Relaxed structures from a DFT study of these cases:
- a 2-atom Mo cluster on hydroxylated monoclinic HfO2(-111), with 2.3 terminal OH and 2.3 bridging OH per nm²
- a single Mo adatom on hydroxylated monoclinic HfO2(-111), with 2.3 terminal OH and 2.3 bridging OH per nm²
- a 3-atom Mo cluster on hydroxylated monoclinic HfO2(-111), with 2.3 terminal OH and 2.3 bridging OH per nm²
- a 4-atom Mo cluster on hydroxylated monoclinic HfO2(-111), with 2.3 terminal OH and 2.3 bridging OH per nm²
- a 5-atom Mo cluster on hydroxylated monoclinic HfO2(-111), with 2.3 terminal OH and 2.3 bridging OH per nm²
- a 6-atom Mo cluster on hydroxylated monoclinic HfO2(-111), with 2.3 terminal OH and 2.3 bridging OH per nm²

They can include metastable forms and reference structures, such as a clean host or a free molecule. Learned potentials proposed many of the starting structures, and made any amorphous part.

A slab (H12Hf36Mo6O78), relaxed in r2SCAN+rVV10 with the first 45 atoms held:
132
Lattice="11.8704 0 0 -4.9449 11.0328 0 0 0 29.8" pbc="T T F"
H 5.752 0.768 2.002
H 0.146 4.445 2.002
H 6.412 8.123 2.002
O 6.536 0.736 2.554
O 0.931 4.414 2.554
O 7.197 8.091 2.554
H 7.313 2.318 2.788
H 1.708 5.995 2.788
H -3.897 9.673 2.788
O 7.826 3.063 3.194
O 2.221 6.74 3.194
O -3.384 10.418 3.194
O 10.59 0.437 3.717
O 4.985 4.115 3.717
O -0.62 7.792 3.717
O 4.18 0.523 3.891
O -1.425 4.201 3.891
O 4.84 7.878 3.891
O 1.743 1.993 4.308
Hf 9.5 2.306 4.263
O 8.008 5.67 4.308
Hf 3.895 5.984 4.263
O 2.403 9.348 4.308
Hf -1.71 9.662 4.263
Hf 6.26 0.164 4.484
O 8.253 0.694 4.527
Hf 3.756 2.563 4.467
Hf 0.655 3.842 4.484
O 2.648 4.372 4.527
Hf -1.849 6.241 4.467
Hf 6.92 7.519 4.484
O -2.957 8.05 4.527
Hf 4.416 9.918 4.467
Hf 0.508 0.409 4.787
Hf 6.773 4.087 4.787
Hf 1.168 7.764 4.787
O 5.818 2.115 5.187
O 0.212 5.793 5.187
O 6.478 9.47 5.187
O -0.556 2.245 5.378
O 5.71 5.923 5.378
O 0.105 9.6 5.378
O 8.502 3.201 5.728
O 2.897 6.879 5.728
O -2.708 10.556 5.728
O 3.699 2.764 6.436
O -1.91 6.449 6.434
O 4.367 10.135 6.432
O 6.61 0.157 6.81
O 1.012 3.831 6.789
O 7.28 7.507 6.789
O 0.198 0.294 6.944
O 6.477 3.979 6.942
O 0.862 7.657 6.945
Hf 5.473 1.987 7.32
Hf -0.109 5.657 7.286
Hf 6.155 9.33 7.293
Hf -0.269 2.284 7.536
Hf 5.997 5.959 7.546
O 4.22 0.408 7.629
O -1.383 4.089 7.598
O 4.885 7.766 7.587
Hf 0.387 9.639 7.592
O 9.627 1.674 7.698
Hf 8.517 3.499 7.743
O 4.027 5.365 7.687
Hf 2.905 7.178 7.742
O -1.592 9.033 7.685
Hf -2.7 10.843 7.75
Hf 8.355 0.104 7.984
Hf 2.776 3.797 8
Hf -2.854 7.478 7.998
O 1.755 1.799 8.335
O 2.446 9.152 8.336
O 8.033 5.473 8.358
O 7.244 1.962 8.535
O 1.628 5.641 8.507
O -3.981 9.304 8.532
O -1.07 6.661 8.837
O 4.557 2.997 8.867
O 5.172 10.288 8.855
O -0.283 2.563 9.581
O 6.001 6.28 9.577
O 0.412 9.858 9.621
O 8.832 3.538 9.913
O 3.194 7.218 9.901
O -2.415 10.904 9.893
O 2.417 3.688 10.068
O -3.205 7.341 10.106
O 3.074 11.014 10.101
Hf 1.441 1.661 10.445
Hf 7.756 5.4 10.5
Hf 2.104 9.001 10.486
Hf 7.566 1.939 10.746
O -0.016 5.022 10.745
O 0.171 0.122 10.827
O 5.634 1.404 10.833
Hf 1.978 5.593 10.788
Hf -1.106 6.862 10.791
Hf -3.575 9.344 10.835
Hf 5.131 10.559 10.806
Hf 4.542 3.335 10.902
O 6.296 8.786 10.919
Hf -1.289 3.462 11.038
O 6.556 3.809 10.964
Hf 4.997 7.191 11.036
O 0.91 7.407 11.034
Hf -0.675 10.864 11.135
O -1.51 8.82 11.296
O 9.644 1.566 11.429
O 3.264 1.778 11.423
O 4.045 5.332 11.408
O -2.351 5.342 11.601
O 3.906 9.011 11.568
O 6.64 6.354 12.127
O 0.413 2.647 12.18
O 1.159 9.96 12.22
H 0.932 3.516 12.439
H 1.765 10.688 12.467
H 7.123 7.076 12.579
O 1.658 4.838 12.675
O 7.493 1.409 12.853
O -3.752 8.646 12.918
H 8.422 1.335 13.117
H -2.969 8.102 13.093
H 2.422 4.617 13.233
Mo 3.402 1.799 13.47
Mo -2.881 10.469 13.733
Mo -0.36 10.723 13.815
Mo 1.144 1.401 13.973
Mo 4.955 3.503 14.11
Mo 5.977 1.63 14.357

A slab (H12Hf36Mo6O78), relaxed in r2SCAN+rVV10 with the first 45 atoms held:
132
Lattice="11.8704 0 0 -4.9449 11.0328 0 0 0 29.8" pbc="T T F"
H 5.752 0.768 2.002
H 0.146 4.445 2.002
H 6.412 8.123 2.002
O 6.536 0.736 2.554
O 0.931 4.414 2.554
O 7.197 8.091 2.554
H 7.313 2.318 2.788
H 1.708 5.995 2.788
H -3.897 9.673 2.788
O 7.826 3.063 3.194
O 2.221 6.74 3.194
O -3.384 10.418 3.194
O 10.59 0.437 3.717
O 4.985 4.115 3.717
O -0.62 7.792 3.717
O 4.18 0.523 3.891
O -1.425 4.201 3.891
O 4.84 7.878 3.891
O 1.743 1.993 4.308
Hf 9.5 2.306 4.263
O 8.008 5.67 4.308
Hf 3.895 5.984 4.263
O 2.403 9.348 4.308
Hf -1.71 9.662 4.263
Hf 6.26 0.164 4.484
O 8.253 0.694 4.527
Hf 3.756 2.563 4.467
Hf 0.655 3.842 4.484
O 2.648 4.372 4.527
Hf -1.849 6.241 4.467
Hf 6.92 7.519 4.484
O -2.957 8.05 4.527
Hf 4.416 9.918 4.467
Hf 0.508 0.409 4.787
Hf 6.773 4.087 4.787
Hf 1.168 7.764 4.787
O 5.818 2.115 5.187
O 0.212 5.793 5.187
O 6.478 9.47 5.187
O -0.556 2.245 5.378
O 5.71 5.923 5.378
O 0.105 9.6 5.378
O 8.502 3.201 5.728
O 2.897 6.879 5.728
O -2.708 10.556 5.728
O 3.709 2.766 6.431
O -1.903 6.465 6.434
O 4.353 10.127 6.427
O 6.619 0.149 6.801
O 1.005 3.834 6.782
O 7.279 7.509 6.8
O 0.198 0.3 6.945
O 6.473 3.969 6.946
O 0.866 7.66 6.944
Hf 5.5 1.965 7.29
Hf -0.12 5.666 7.29
Hf 6.152 9.339 7.309
Hf -0.268 2.279 7.547
Hf 5.997 5.961 7.547
O 4.231 0.412 7.615
O -1.387 4.091 7.602
O 4.882 7.755 7.584
Hf 0.387 9.641 7.594
O 9.622 1.674 7.699
Hf 8.514 3.481 7.736
O 4.025 5.351 7.685
Hf 2.91 7.178 7.742
O -1.581 9.043 7.687
Hf -2.697 10.851 7.765
Hf 8.373 0.092 8.002
Hf 2.756 3.798 7.955
Hf -2.853 7.501 7.995
O 1.774 1.808 8.32
O 8.055 5.47 8.324
O 2.424 9.148 8.362
O 7.225 1.943 8.547
O 1.632 5.638 8.5
O -3.961 9.328 8.524
O -1.064 6.684 8.843
O 5.154 10.278 8.829
O 4.549 2.959 8.852
O -0.265 2.571 9.575
O 6.001 6.212 9.577
O 0.366 9.878 9.642
O 8.811 3.526 9.908
O 3.225 7.195 9.913
O -2.369 10.95 9.943
O 2.441 3.678 10.047
O -3.19 7.333 10.1
O 3.074 11.007 10.142
Hf 7.778 5.362 10.423
Hf 1.505 1.734 10.469
Hf 2.08 9.017 10.497
O -0.001 5.069 10.721
O 6.244 8.7 10.726
O 0.164 0.162 10.844
Hf 7.579 1.959 10.794
Hf 4.526 3.284 10.791
Hf 1.992 5.607 10.782
Hf -1.115 6.878 10.803
O 6.512 3.805 10.921
Hf -3.642 9.3 10.906
Hf 5.102 10.547 10.86
O 5.613 1.446 11
Hf -1.258 3.522 11.037
O 0.909 7.41 10.992
Hf 4.99 7.157 11.061
Hf -0.655 10.875 11.2
O 9.652 1.583 11.379
O 4.057 5.244 11.444
O -1.502 8.845 11.431
O -2.338 5.333 11.562
O 3.258 1.854 11.676
O 3.834 8.905 11.682
O 0.426 2.774 12.076
O 6.655 6.197 12.117
O 1.12 9.983 12.113
H 0.937 3.536 12.501
O 1.679 4.971 12.707
H 6.395 5.49 12.716
H 7.652 7.304 12.719
O 8.097 8.185 12.798
H 1.594 10.386 12.849
O 7.745 2.043 12.879
Mo 0.23 0.41 12.998
H 2.448 4.942 13.282
Mo -2.233 9.899 13.286
H 6.972 2.06 13.45
Mo 9.7 0.992 13.52
Mo 2.567 1.055 13.501
Mo 4.782 9.835 13.537
Mo 7.05 9.44 14.108

A slab (H12Hf36Mo6O78), relaxed in r2SCAN+rVV10 with the first 45 atoms held:
132
Lattice="11.8704 0 0 -4.9449 11.0328 0 0 0 29.8" pbc="T T F"
H 5.752 0.768 2.002
H 0.146 4.445 2.002
H 6.412 8.123 2.002
O 6.536 0.736 2.554
O 0.931 4.414 2.554
O 7.197 8.091 2.554
H 7.313 2.318 2.788
H 1.708 5.995 2.788
H -3.897 9.673 2.788
O 7.826 3.063 3.194
O 2.221 6.74 3.194
O -3.384 10.418 3.194
O 10.59 0.437 3.717
O 4.985 4.115 3.717
O -0.62 7.792 3.717
O 4.18 0.523 3.891
O -1.425 4.201 3.891
O 4.84 7.878 3.891
O 1.743 1.993 4.308
Hf 9.5 2.306 4.263
O 8.008 5.67 4.308
Hf 3.895 5.984 4.263
O 2.403 9.348 4.308
Hf -1.71 9.662 4.263
Hf 6.26 0.164 4.484
O 8.253 0.694 4.527
Hf 3.756 2.563 4.467
Hf 0.655 3.842 4.484
O 2.648 4.372 4.527
Hf -1.849 6.241 4.467
Hf 6.92 7.519 4.484
O -2.957 8.05 4.527
Hf 4.416 9.918 4.467
Hf 0.508 0.409 4.787
Hf 6.773 4.087 4.787
Hf 1.168 7.764 4.787
O 5.818 2.115 5.187
O 0.212 5.793 5.187
O 6.478 9.47 5.187
O -0.556 2.245 5.378
O 5.71 5.923 5.378
O 0.105 9.6 5.378
O 8.502 3.201 5.728
O 2.897 6.879 5.728
O -2.708 10.556 5.728
O 3.708 2.792 6.423
O -1.916 6.461 6.438
O 4.381 10.133 6.441
O 6.622 0.148 6.789
O 1.004 3.841 6.786
O 7.295 7.529 6.822
O 6.464 3.981 6.935
O 0.208 0.282 6.957
O 0.863 7.666 6.95
Hf 5.495 1.981 7.286
Hf -0.144 5.672 7.321
Hf 6.168 9.331 7.302
O 4.213 0.421 7.548
Hf -0.267 2.284 7.54
Hf 5.996 5.973 7.535
O -1.39 4.069 7.576
O 4.881 7.776 7.565
Hf 0.384 9.646 7.579
O 9.636 1.657 7.697
Hf 8.514 3.481 7.75
O 4.026 5.377 7.694
Hf 2.904 7.196 7.747
O -1.59 9.036 7.717
Hf -2.685 10.859 7.741
Hf 8.36 0.109 7.989
Hf 2.753 3.815 7.953
Hf -2.807 7.443 8.056
O 1.779 1.821 8.309
O 8.006 5.458 8.351
O 2.426 9.168 8.354
O 7.227 1.946 8.498
O 1.629 5.651 8.509
O -3.962 9.307 8.618
O 4.532 2.997 8.829
O -1.113 6.572 8.88
O 5.206 10.267 8.894
O -0.257 2.552 9.571
O 5.99 6.32 9.58
O 0.392 10.011 9.589
O 8.828 3.493 9.886
O 3.237 7.227 9.899
O -2.351 10.964 9.865
O 8.048 0.013 10.089
O 2.419 3.712 10.054
O -3.206 7.3 10.175
Hf 1.505 1.718 10.449
Hf 7.718 5.349 10.461
Hf 2.099 9.088 10.488
Hf 1.974 5.659 10.724
O 5.585 1.447 10.792
Hf 7.585 1.937 10.798
Hf 4.491 3.276 10.779
O 0 5.027 10.834
O 0.909 7.477 10.838
Hf -3.544 9.366 10.766
Hf 5.175 10.578 10.841
O 0.261 0.126 10.895
O 6.492 3.796 10.917
Hf -1.107 6.875 11.005
Hf -1.252 3.411 11.078
Hf 5.009 7.179 11.071
O 6.375 8.794 11.12
Hf -0.649 10.931 11.125
O -1.474 8.899 11.198
O 9.684 1.542 11.435
O 4.004 5.299 11.435
O 3.265 1.806 11.549
O 3.926 9.025 11.548
O 9.385 5.081 11.676
O 0.459 2.616 12.115
O 6.628 6.271 12.125
O 1.077 10.102 12.099
H 1.594 10.827 12.531
H 0.916 3.306 12.619
O -2.435 10.508 12.561
O 7.321 1.413 12.743
H 7.212 6.843 12.668
O 1.67 5.443 12.836
H 2.114 0.168 13.101
H 8.116 1.403 13.282
H 2.507 5.431 13.314
Mo -1.755 8.644 13.444
Mo -2.177 5.949 13.535
Mo -0.014 6.441 13.81
Mo -3.134 7.683 15.1
Mo -0.442 8.342 15.353
Mo -1.509 6.457 16.099

A slab (H12Hf36Mo6O78, net moment 2 μB), relaxed in r2SCAN+rVV10 with the first 45 atoms held:
132
Lattice="11.8704 0 0 -4.9449 11.0328 0 0 0 29.8" pbc="T T F"
H 5.752 0.768 2.002
H 0.146 4.445 2.002
H 6.412 8.123 2.002
O 6.536 0.736 2.554
O 0.931 4.414 2.554
O 7.197 8.091 2.554
H 7.313 2.318 2.788
H 1.708 5.995 2.788
H -3.897 9.673 2.788
O 7.826 3.063 3.194
O 2.221 6.74 3.194
O -3.384 10.418 3.194
O 10.59 0.437 3.717
O 4.985 4.115 3.717
O -0.62 7.792 3.717
O 4.18 0.523 3.891
O -1.425 4.201 3.891
O 4.84 7.878 3.891
O 1.743 1.993 4.308
Hf 9.5 2.306 4.263
O 8.008 5.67 4.308
Hf 3.895 5.984 4.263
O 2.403 9.348 4.308
Hf -1.71 9.662 4.263
Hf 6.26 0.164 4.484
O 8.253 0.694 4.527
Hf 3.756 2.563 4.467
Hf 0.655 3.842 4.484
O 2.648 4.372 4.527
Hf -1.849 6.241 4.467
Hf 6.92 7.519 4.484
O -2.957 8.05 4.527
Hf 4.416 9.918 4.467
Hf 0.508 0.409 4.787
Hf 6.773 4.087 4.787
Hf 1.168 7.764 4.787
O 5.818 2.115 5.187
O 0.212 5.793 5.187
O 6.478 9.47 5.187
O -0.556 2.245 5.378
O 5.71 5.923 5.378
O 0.105 9.6 5.378
O 8.502 3.201 5.728
O 2.897 6.879 5.728
O -2.708 10.556 5.728
O 3.711 2.791 6.428
O -1.914 6.459 6.435
O 4.376 10.138 6.433
O 6.624 0.154 6.804
O 1.01 3.846 6.783
O 7.288 7.51 6.806
O 6.47 3.981 6.938
O 0.199 0.293 6.951
O 0.864 7.664 6.954
Hf 5.497 1.979 7.291
Hf -0.128 5.669 7.303
Hf 6.166 9.327 7.29
O 4.224 0.418 7.547
Hf -0.261 2.286 7.541
Hf 5.997 5.967 7.545
O -1.392 4.08 7.559
O 4.88 7.764 7.557
Hf 0.377 9.651 7.617
O 9.639 1.666 7.733
Hf 8.517 3.498 7.749
O 4.028 5.367 7.713
Hf 2.907 7.187 7.741
O -1.584 9.035 7.723
Hf -2.688 10.872 7.743
Hf 8.363 0.106 7.982
Hf 2.753 3.801 7.968
Hf -2.824 7.456 8.031
O 1.774 1.829 8.311
O 8.004 5.464 8.364
O 2.431 9.158 8.352
O 7.234 1.964 8.523
O 1.628 5.648 8.521
O -3.963 9.307 8.539
O 4.536 2.978 8.842
O -1.09 6.599 8.859
O 5.157 10.214 8.871
O -0.233 2.625 9.559
O 6.008 6.341 9.599
O 0.403 9.967 9.644
O -2.32 10.981 9.832
O 8.838 3.558 9.913
O 3.211 7.219 9.909
O 8.039 0.005 10.085
O 2.427 3.695 10.074
O -3.199 7.304 10.156
Hf 1.51 1.692 10.477
Hf 7.728 5.37 10.5
Hf 2.123 9.073 10.476
O 0.177 0.162 10.619
Hf 2.011 5.637 10.739
Hf -3.577 9.419 10.73
Hf 7.576 1.946 10.773
Hf 4.499 3.236 10.797
O 0.008 5.05 10.827
Hf 5.158 10.587 10.809
O 5.588 1.422 10.86
O 6.505 3.792 10.932
Hf -1.126 6.877 10.914
Hf -1.239 3.434 11.041
Hf 5.018 7.189 11.088
O 0.934 7.472 11.054
O 6.368 8.822 11.146
O -1.456 8.872 11.164
Hf -0.721 10.897 11.25
O 9.67 1.564 11.398
O 4.033 5.285 11.414
O 3.932 9.011 11.539
O 3.255 1.793 11.583
O 9.412 5.173 11.778
O 0.402 2.599 12.115
O 6.623 6.279 12.146
O 1.274 10.144 12.155
O -2.857 10.416 12.335
H 1.795 10.987 12.427
O 7.367 1.329 12.736
H 0.907 3.172 12.707
H 7.167 6.738 12.813
O 1.771 5.481 12.857
H 8.201 1.272 13.211
Mo -1.867 8.985 13.341
H 2.586 5.348 13.351
Mo -1.91 6.217 13.549
Mo 0.317 6.94 13.49
Mo 0.243 9.555 13.962
H -3.026 9.397 14.745
Mo -2.793 7.59 15.245
Mo -0.557 7.702 15.567

A slab (H12Hf36Mo6O78), relaxed in PBEsol with the first 45 atoms held:
132
Lattice="11.8704 0 0 -4.9449 11.0328 0 0 0 29.8" pbc="T T F"
H 5.752 0.768 2.002
H 0.146 4.445 2.002
H 6.412 8.123 2.002
O 6.536 0.736 2.554
O 0.931 4.414 2.554
O 7.197 8.091 2.554
H 7.313 2.318 2.788
H 1.708 5.995 2.788
H -3.897 9.673 2.788
O 7.826 3.063 3.194
O 2.221 6.74 3.194
O -3.384 10.418 3.194
O 10.59 0.437 3.717
O 4.985 4.115 3.717
O -0.62 7.792 3.717
O 4.18 0.523 3.891
O -1.425 4.201 3.891
O 4.84 7.878 3.891
O 1.743 1.993 4.308
Hf 9.5 2.306 4.263
O 8.008 5.67 4.308
Hf 3.895 5.984 4.263
O 2.403 9.348 4.308
Hf -1.71 9.662 4.263
Hf 6.26 0.164 4.484
O 8.253 0.694 4.527
Hf 3.756 2.563 4.467
Hf 0.655 3.842 4.484
O 2.648 4.372 4.527
Hf -1.849 6.241 4.467
Hf 6.92 7.519 4.484
O -2.957 8.05 4.527
Hf 4.416 9.918 4.467
Hf 0.508 0.409 4.787
Hf 6.773 4.087 4.787
Hf 1.168 7.764 4.787
O 5.818 2.115 5.187
O 0.212 5.793 5.187
O 6.478 9.47 5.187
O -0.556 2.245 5.378
O 5.71 5.923 5.378
O 0.105 9.6 5.378
O 8.502 3.201 5.728
O 2.897 6.879 5.728
O -2.708 10.556 5.728
O 3.696 2.763 6.436
O -1.905 6.452 6.434
O 4.365 10.137 6.427
O 6.604 0.155 6.806
O 1.016 3.842 6.793
O 7.277 7.501 6.791
O 0.196 0.292 6.943
O 6.477 3.977 6.938
O 0.861 7.649 6.943
Hf 5.47 1.98 7.312
Hf -0.116 5.649 7.278
Hf 6.151 9.321 7.285
Hf -0.261 2.285 7.539
Hf 5.994 5.953 7.546
O 4.212 0.405 7.62
O -1.388 4.084 7.572
O 4.876 7.758 7.563
Hf 0.382 9.638 7.586
O 9.635 1.668 7.718
Hf 8.517 3.493 7.75
O 4.015 5.363 7.7
Hf 2.901 7.18 7.734
O -1.595 9.03 7.695
Hf -2.715 10.851 7.759
Hf 8.351 0.103 7.98
Hf 2.776 3.777 8.012
Hf -2.855 7.476 7.999
O 2.431 9.149 8.332
O 1.74 1.803 8.35
O 8.028 5.467 8.358
O 7.243 1.956 8.526
O 1.619 5.639 8.538
O -3.989 9.293 8.525
O -1.071 6.63 8.846
O 5.143 10.251 8.844
O 4.555 2.993 8.857
O -0.276 2.617 9.574
O 5.994 6.288 9.574
O 0.398 9.854 9.615
O 8.839 3.53 9.921
O 3.194 7.229 9.887
O -2.424 10.892 9.885
O 2.427 3.701 10.084
O -3.204 7.339 10.098
O 3.053 11.005 10.086
Hf 1.387 1.66 10.519
Hf 7.768 5.389 10.495
Hf 2.094 9.011 10.485
O 0.138 0.087 10.726
Hf 7.562 1.943 10.73
Hf 1.998 5.622 10.711
O 5.626 1.405 10.812
Hf -1.11 6.853 10.797
Hf -3.587 9.342 10.805
Hf 5.102 10.547 10.793
Hf 4.542 3.333 10.897
O 6.552 3.813 10.939
O 0.02 5.04 10.863
O 6.286 8.784 10.946
Hf 5.004 7.189 11.041
O 0.917 7.412 11.043
Hf -1.254 3.429 11.081
Hf -0.692 10.867 11.103
O -1.519 8.811 11.311
O 9.595 1.534 11.427
O 3.275 1.772 11.381
O 4.013 5.351 11.429
O -2.346 5.341 11.596
O 3.891 9.004 11.563
O 0.308 2.532 12.145
O 6.654 6.364 12.119
O 1.13 9.994 12.223
H 1.732 10.761 12.447
H 1.121 4.016 12.649
H 7.148 7.109 12.554
O 7.436 1.368 12.838
O 1.729 4.818 12.756
O -3.751 8.67 12.914
H -2.906 8.186 13.042
H 8.38 1.275 13.09
H 2.543 4.42 13.203
Mo 3.346 1.839 13.418
Mo -2.932 10.531 13.626
Mo 1.061 1.471 13.841
Mo -0.38 10.771 13.774
Mo 4.894 3.504 14.018
Mo 5.893 1.637 14.297

A slab (H12Hf36Mo6O78), relaxed in rev-vdW-DF2 with the first 45 atoms held:
132
Lattice="11.8704 0 0 -4.9449 11.0328 0 0 0 29.8" pbc="T T F"
H 5.752 0.768 2.002
H 0.146 4.445 2.002
H 6.412 8.123 2.002
O 6.536 0.736 2.554
O 0.931 4.414 2.554
O 7.197 8.091 2.554
H 7.313 2.318 2.788
H 1.708 5.995 2.788
H -3.897 9.673 2.788
O 7.826 3.063 3.194
O 2.221 6.74 3.194
O -3.384 10.418 3.194
O 10.59 0.437 3.717
O 4.985 4.115 3.717
O -0.62 7.792 3.717
O 4.18 0.523 3.891
O -1.425 4.201 3.891
O 4.84 7.878 3.891
O 1.743 1.993 4.308
Hf 9.5 2.306 4.263
O 8.008 5.67 4.308
Hf 3.895 5.984 4.263
O 2.403 9.348 4.308
Hf -1.71 9.662 4.263
Hf 6.26 0.164 4.484
O 8.253 0.694 4.527
Hf 3.756 2.563 4.467
Hf 0.655 3.842 4.484
O 2.648 4.372 4.527
Hf -1.849 6.241 4.467
Hf 6.92 7.519 4.484
O -2.957 8.05 4.527
Hf 4.416 9.918 4.467
Hf 0.508 0.409 4.787
Hf 6.773 4.087 4.787
Hf 1.168 7.764 4.787
O 5.818 2.115 5.187
O 0.212 5.793 5.187
O 6.478 9.47 5.187
O -0.556 2.245 5.378
O 5.71 5.923 5.378
O 0.105 9.6 5.378
O 8.502 3.201 5.728
O 2.897 6.879 5.728
O -2.708 10.556 5.728
O -1.913 6.45 6.448
O 4.363 10.136 6.447
O 3.695 2.766 6.452
O 6.611 0.156 6.828
O 1.017 3.831 6.806
O 7.284 7.509 6.805
O 0.198 0.291 6.96
O 6.476 3.975 6.958
O 0.862 7.652 6.962
Hf 5.47 1.988 7.341
Hf -0.108 5.654 7.301
Hf 6.154 9.33 7.309
Hf -0.268 2.284 7.557
O -1.388 4.088 7.615
Hf 6 5.959 7.57
O 4.88 7.765 7.605
Hf 0.39 9.637 7.619
O 4.215 0.405 7.651
O 9.624 1.668 7.712
O 4.028 5.358 7.705
O -1.593 9.028 7.704
Hf 8.509 3.491 7.761
Hf 2.899 7.169 7.762
Hf -2.705 10.835 7.769
Hf 8.353 0.098 8.017
Hf 2.78 3.789 8.039
Hf -2.856 7.471 8.029
O 1.752 1.795 8.368
O 8.03 5.469 8.389
O 2.446 9.146 8.369
O 1.624 5.63 8.547
O 7.237 1.953 8.573
O -3.987 9.299 8.573
O 4.554 2.983 8.913
O -1.066 6.654 8.873
O 5.18 10.284 8.896
O -0.298 2.552 9.615
O 5.994 6.283 9.614
O 0.405 9.851 9.66
O 8.833 3.53 9.948
O 3.196 7.208 9.941
O -2.417 10.899 9.942
O 2.416 3.673 10.126
O -3.205 7.335 10.15
O 3.069 11.005 10.145
Hf 1.435 1.661 10.486
Hf 7.75 5.388 10.545
Hf 2.104 8.993 10.534
Hf 7.562 1.934 10.799
O -0.016 5.012 10.79
Hf -1.109 6.849 10.838
O 0.175 0.118 10.916
O 5.621 1.39 10.892
Hf 1.978 5.586 10.854
Hf -3.577 9.332 10.892
Hf 5.128 10.55 10.859
Hf 4.527 3.309 10.983
O 6.546 3.8 10.997
O 6.297 8.776 10.978
Hf -1.294 3.451 11.098
Hf 4.995 7.176 11.099
O 0.906 7.403 11.1
Hf -0.674 10.849 11.198
O -1.513 8.816 11.364
O 9.633 1.556 11.496
O 3.235 1.75 11.526
O 4.041 5.319 11.485
O 3.904 9.001 11.634
O -2.355 5.331 11.665
O 0.402 2.636 12.234
O 6.644 6.339 12.189
O 1.171 9.96 12.283
H 0.928 3.511 12.516
H 1.781 10.704 12.53
H 7.134 7.063 12.654
O 1.644 4.834 12.751
O 7.473 1.407 12.918
O -3.74 8.619 12.987
H -2.939 8.078 13.145
H 8.408 1.319 13.194
H 2.409 4.611 13.326
Mo 3.357 1.78 13.589
Mo -2.877 10.424 13.871
Mo -0.33 10.732 13.896
Mo 1.08 1.309 14.047
Mo 4.902 3.494 14.146
Mo 5.942 1.646 14.426

A slab (H12Hf36Mo6O78), relaxed in PBEsol with the first 45 atoms held:
132
Lattice="11.8704 0 0 -4.9449 11.0328 0 0 0 29.8" pbc="T T F"
H 5.752 0.768 2.002
H 0.146 4.445 2.002
H 6.412 8.123 2.002
O 6.536 0.736 2.554
O 0.931 4.414 2.554
O 7.197 8.091 2.554
H 7.313 2.318 2.788
H 1.708 5.995 2.788
H -3.897 9.673 2.788
O 7.826 3.063 3.194
O 2.221 6.74 3.194
O -3.384 10.418 3.194
O 10.59 0.437 3.717
O 4.985 4.115 3.717
O -0.62 7.792 3.717
O 4.18 0.523 3.891
O -1.425 4.201 3.891
O 4.84 7.878 3.891
O 1.743 1.993 4.308
Hf 9.5 2.306 4.263
O 8.008 5.67 4.308
Hf 3.895 5.984 4.263
O 2.403 9.348 4.308
Hf -1.71 9.662 4.263
Hf 6.26 0.164 4.484
O 8.253 0.694 4.527
Hf 3.756 2.563 4.467
Hf 0.655 3.842 4.484
O 2.648 4.372 4.527
Hf -1.849 6.241 4.467
Hf 6.92 7.519 4.484
O -2.957 8.05 4.527
Hf 4.416 9.918 4.467
Hf 0.508 0.409 4.787
Hf 6.773 4.087 4.787
Hf 1.168 7.764 4.787
O 5.818 2.115 5.187
O 0.212 5.793 5.187
O 6.478 9.47 5.187
O -0.556 2.245 5.378
O 5.71 5.923 5.378
O 0.105 9.6 5.378
O 8.502 3.201 5.728
O 2.897 6.879 5.728
O -2.708 10.556 5.728
O 3.709 2.795 6.423
O -1.915 6.464 6.437
O 4.382 10.134 6.44
O 6.621 0.152 6.789
O 1.003 3.844 6.788
O 7.294 7.53 6.823
O 6.467 3.981 6.933
O 0.867 7.667 6.948
O 0.212 0.283 6.954
Hf 5.493 1.978 7.28
Hf -0.146 5.669 7.314
Hf 6.168 9.327 7.296
O 4.211 0.421 7.543
Hf -0.264 2.287 7.539
Hf 5.999 5.977 7.533
O -1.393 4.069 7.571
O 4.878 7.776 7.562
Hf 0.387 9.65 7.577
O 9.636 1.661 7.698
Hf 8.509 3.481 7.749
O 4.027 5.379 7.699
Hf 2.899 7.196 7.749
O -1.587 9.039 7.721
Hf -2.69 10.857 7.743
Hf 8.363 0.113 7.987
Hf 2.754 3.819 7.957
Hf -2.806 7.449 8.06
O 1.777 1.822 8.311
O 7.999 5.46 8.352
O 2.422 9.171 8.354
O 7.227 1.945 8.499
O 1.628 5.65 8.511
O -3.961 9.306 8.617
O 4.532 2.996 8.826
O -1.114 6.571 8.874
O 5.21 10.27 8.885
O -0.259 2.555 9.57
O 5.987 6.325 9.58
O 0.388 10.016 9.586
O 8.825 3.497 9.886
O 3.234 7.227 9.9
O -2.354 10.962 9.866
O 8.054 0.016 10.081
O 2.422 3.714 10.056
O -3.201 7.302 10.173
Hf 1.502 1.717 10.447
Hf 7.714 5.351 10.46
Hf 2.096 9.092 10.489
Hf 1.975 5.665 10.721
O 5.585 1.458 10.801
Hf 7.588 1.941 10.783
Hf 4.487 3.274 10.775
O -0.001 5.028 10.827
O 0.908 7.479 10.845
Hf -3.54 9.371 10.771
Hf 5.174 10.577 10.83
O 0.262 0.131 10.909
O 6.49 3.797 10.924
Hf -1.11 6.868 10.998
Hf -1.25 3.41 11.081
Hf 5.012 7.182 11.072
O 6.374 8.802 11.121
Hf -0.641 10.931 11.128
O -1.466 8.899 11.197
O 9.68 1.544 11.44
O 3.994 5.305 11.446
O 3.264 1.8 11.547
O 3.93 9.03 11.534
O 9.381 5.074 11.68
O 0.466 2.633 12.11
O 6.629 6.279 12.12
O 1.094 10.126 12.086
H 1.626 10.897 12.486
H 0.925 3.371 12.571
O -2.433 10.492 12.561
O 7.323 1.331 12.715
H 7.24 6.838 12.675
O 1.645 5.395 12.833
H 2.105 0.157 13.105
H 8.15 1.285 13.223
H 2.501 5.396 13.301
Mo -1.745 8.639 13.401
Mo -2.175 5.945 13.511
Mo -0.011 6.425 13.784
Mo -3.117 7.684 15.067
Mo -0.432 8.326 15.307
Mo -1.506 6.457 16.072
